Relaxed surfaces of MgSe (P63/mmc)

Miller indices refer to the conventional cell with roughly a = 3.8 Å, c = 6.3 Å. A slab's termination, or an adsorbate's site, needn't be the most stable one. Unless it was free, the lattice is the bulk crystal's, which may come from another functional.

A (11-24) slab (18 Mg and 18 Se atoms), relaxed in r2SCAN+rVV10:
36
Lattice="6.64 0 0 0 9.9849 0 0 0 24.1431" pbc="T T F"
Se 0.93 4.623 7.06
Se 5.71 9.615 7.06
Mg 6.533 2.092 7.394
Mg 0.107 7.084 7.394
Se 4.343 3.061 8.331
Se 2.297 8.054 8.331
Mg 3.588 0.394 8.429
Mg 3.052 5.386 8.429
Se 1.2 1.612 9.587
Mg 6.575 4.165 9.568
Se 5.44 6.604 9.587
Mg 0.065 9.157 9.568
Mg 3.375 2.625 10.811
Mg 3.265 7.617 10.811
Se 4.459 0.124 10.887
Se 2.181 5.117 10.887
Mg 0 1.154 12.072
Se 5.543 3.65 12.072
Mg 0 6.146 12.072
Se 1.097 8.642 12.072
Se 2.181 2.183 13.256
Mg 3.375 4.675 13.332
Se 4.459 7.175 13.256
Mg 3.265 9.667 13.332
Se 5.44 0.696 14.556
Mg 6.575 3.135 14.576
Se 1.2 5.688 14.556
Mg 0.065 8.128 14.576
Mg 3.052 1.913 15.714
Mg 3.588 6.906 15.714
Se 4.343 4.239 15.812
Se 2.297 9.231 15.812
Mg 0.107 0.216 16.749
Mg 6.533 5.208 16.749
Se 0.93 2.677 17.083
Se 5.71 7.67 17.083

A (10-12) slab (14 Mg and 14 Se atoms), relaxed in r2SCAN+rVV10:
28
Lattice="3.8336 0 0 0 9.2196 0 0 0 28.9075" pbc="T T F"
Se 1.917 0.224 7.153
Mg 0 1.943 7.607
Se 1.917 4.159 7.763
Mg 1.917 6.818 7.801
Se 0 7.138 9.499
Mg 0 4.405 9.725
Mg 1.917 9.151 9.807
Se 0 1.771 10.274
Se 1.917 4.741 11.747
Mg 1.917 2.059 12.18
Mg 0 6.606 12.174
Se 1.917 8.559 12.512
Se 0 2.36 14.075
Mg 1.917 4.265 14.454
Mg 0 8.875 14.454
Se 0 6.17 14.832
Se 1.917 9.191 16.395
Mg 0 1.924 16.734
Mg 1.917 6.471 16.728
Se 1.917 3.789 17.16
Se 0 6.759 18.634
Mg 1.917 8.599 19.1
Mg 0 4.125 19.183
Se 0 1.392 19.408
Mg 1.917 1.713 21.107
Se 1.917 4.372 21.145
Mg 0 6.587 21.3
Se 1.917 8.306 21.755

A (10-11) slab (20 Mg and 20 Se atoms), relaxed in r2SCAN+rVV10:
40
Lattice="7.4571 0 0 -1.9708 7.4096 0 0 0 29.0535" pbc="T T F"
Mg 5.277 7.321 7.843
Se 4.018 3.041 8.283
Se 2.967 6.731 8.308
Mg 1.782 4.337 8.724
Se 0.365 2.125 8.788
Se -0.481 5.795 8.778
Mg 2.715 0.831 8.874
Mg 5.412 1.577 10.034
Mg 4.482 5.012 10.015
Se 3.141 0.842 11.437
Se 2.114 4.523 11.362
Mg -0.238 5.913 11.548
Mg 0.745 2.159 11.586
Se 4.865 7.235 11.748
Se 5.883 3.558 11.815
Mg 2.547 6.604 13.049
Mg 3.511 2.938 13.082
Se 1.139 2.29 14.287
Se 0.165 5.991 14.28
Mg 5.275 7.352 14.484
Mg 6.257 3.649 14.569
Se 4.906 1.302 14.767
Se 3.91 5.01 14.773
Mg 2.534 0.653 15.972
Mg 1.528 4.397 16.005
Se 0.163 0.033 17.238
Se -0.79 3.766 17.306
Mg 5.301 1.432 17.468
Mg 4.313 5.088 17.505
Se 2.905 2.749 17.617
Se 1.961 6.478 17.691
Mg 0.634 2.014 19.019
Mg -0.407 5.989 19.038
Mg 3.33 2.76 20.179
Se 5.681 1.467 20.265
Se 4.556 5.206 20.275
Mg 2.292 6.664 20.329
Se 1.107 4.27 20.745
Se 2.028 0.551 20.77
Mg 6.255 3.68 21.21

A (10-10) slab (10 Mg and 10 Se atoms), relaxed in r2SCAN+rVV10:
20
Lattice="3.8336 0 0 0 6.3962 0 0 0 29.8133" pbc="T T F"
Se 0 4.797 7.152
Mg 1.917 3.36 8.312
Mg 1.917 6.235 8.312
Se 0 1.599 9.238
Se 1.917 4.797 10.576
Mg 0 0.005 11.579
Mg 0 3.193 11.579
Se 1.917 1.599 12.662
Se 0 4.797 13.823
Mg 1.917 0 14.907
Mg 1.917 3.198 14.907
Se 0 1.599 15.99
Se 1.917 4.797 17.151
Mg 0 3.203 18.234
Mg 0 6.391 18.234
Se 1.917 1.599 19.237
Se 0 4.797 20.575
Mg 1.917 0.162 21.502
Mg 1.917 3.036 21.502
Se 0 1.599 22.661

A (20-23) slab (32 Mg and 32 Se atoms), relaxed in r2SCAN+rVV10 with the first 26 atoms held:
64
Lattice="7.6672 0 0 1.9168 16.2126 0 0 0 24.7985" pbc="T T F"
Mg 1.917 9.61 10.435
Mg 5.75 9.61 10.435
Se 3.834 11.552 10.544
Se 7.667 11.552 10.544
Mg 3.834 5.047 11.089
Mg 7.667 5.047 11.089
Se 1.917 14.755 11.635
Se 5.75 14.755 11.635
Mg 1.917 0.484 11.744
Mg 5.75 0.484 11.744
Se 3.834 2.425 11.853
Se 7.667 2.425 11.853
Mg 1.917 12.133 12.399
Mg 5.75 12.133 12.399
Se 1.917 5.629 12.945
Se 5.75 5.629 12.945
Mg 3.834 7.57 13.054
Mg 7.667 7.57 13.054
Se 1.917 9.512 13.163
Se 5.75 9.512 13.163
Mg 1.917 3.007 13.709
Mg 5.75 3.007 13.709
Se 3.834 12.715 14.255
Se 7.667 12.715 14.255
Mg 1.917 14.657 14.364
Mg 5.75 14.657 14.364
Se 5.752 9.394 7.699
Se 1.917 9.585 7.728
Se 5.745 13.266 7.733
Mg 1.914 15.844 7.799
Mg 3.95 11.268 7.923
Mg 7.552 11.272 7.923
Se 1.911 13.418 7.861
Mg 5.75 7.077 8.734
Mg 1.918 7.162 8.678
Se 1.95 0.733 8.895
Se 5.72 0.737 8.899
Se 5.751 4.515 9.101
Se 1.917 4.551 9.087
Mg 3.826 2.569 9.163
Mg 7.676 2.54 9.26
Mg 3.975 14.029 9.583
Mg 7.519 14.032 9.581
Se 3.823 7.627 10.384
Se 7.678 7.624 10.384
Se 1.927 0.427 14.414
Se 5.739 0.43 14.415
Mg 3.693 10.238 15.216
Mg 7.816 10.235 15.218
Mg 5.742 5.514 15.538
Mg 1.924 5.485 15.635
Se 3.834 3.504 15.712
Se 7.667 3.539 15.697
Se 3.8 7.321 15.903
Se 7.698 7.317 15.899
Mg 3.832 0.892 16.12
Mg 7.668 0.977 16.064
Se 5.756 10.849 16.938
Mg 3.717 12.999 16.875
Mg 7.783 12.995 16.875
Mg 5.753 8.423 16.999
Se 1.922 11.001 17.066
Se 5.75 14.682 17.071
Se 1.915 14.873 17.1

A (21-30) slab (18 Mg and 18 Se atoms), relaxed in r2SCAN+rVV10:
36
Lattice="6.3962 0 0 0 10.1428 0 0 0 25.1953" pbc="T T F"
Se 4.797 9.214 7.15
Se 1.599 5.366 7.702
Mg 3.206 7.369 8.033
Mg 6.389 7.369 8.033
Se 4.797 2.772 8.182
Mg 3.356 0.712 8.919
Mg 6.238 0.712 8.919
Se 1.599 8.891 9.371
Mg 0.005 4.262 9.694
Mg 3.193 4.262 9.694
Se 4.797 6.45 9.85
Se 1.599 2.194 10.342
Se 4.797 10.093 11.05
Se 1.599 5.798 11.628
Mg 0.016 7.976 11.58
Mg 3.182 7.976 11.58
Se 4.797 3.56 12.063
Mg 0 1.449 12.598
Mg 3.198 1.449 12.598
Se 1.599 9.48 13.133
Mg 3.214 5.065 13.615
Mg 6.381 5.065 13.615
Se 4.797 7.243 13.568
Se 1.599 2.948 14.146
Se 4.797 0.704 14.853
Se 1.599 6.59 15.346
Mg 3.203 8.778 15.502
Mg 6.392 8.778 15.502
Se 4.797 4.15 15.825
Mg 0.158 2.185 16.276
Mg 3.04 2.185 16.276
Se 1.599 0.126 17.014
Mg 0.007 5.672 17.162
Mg 3.191 5.672 17.162
Se 4.797 7.675 17.493
Se 1.599 3.826 18.045
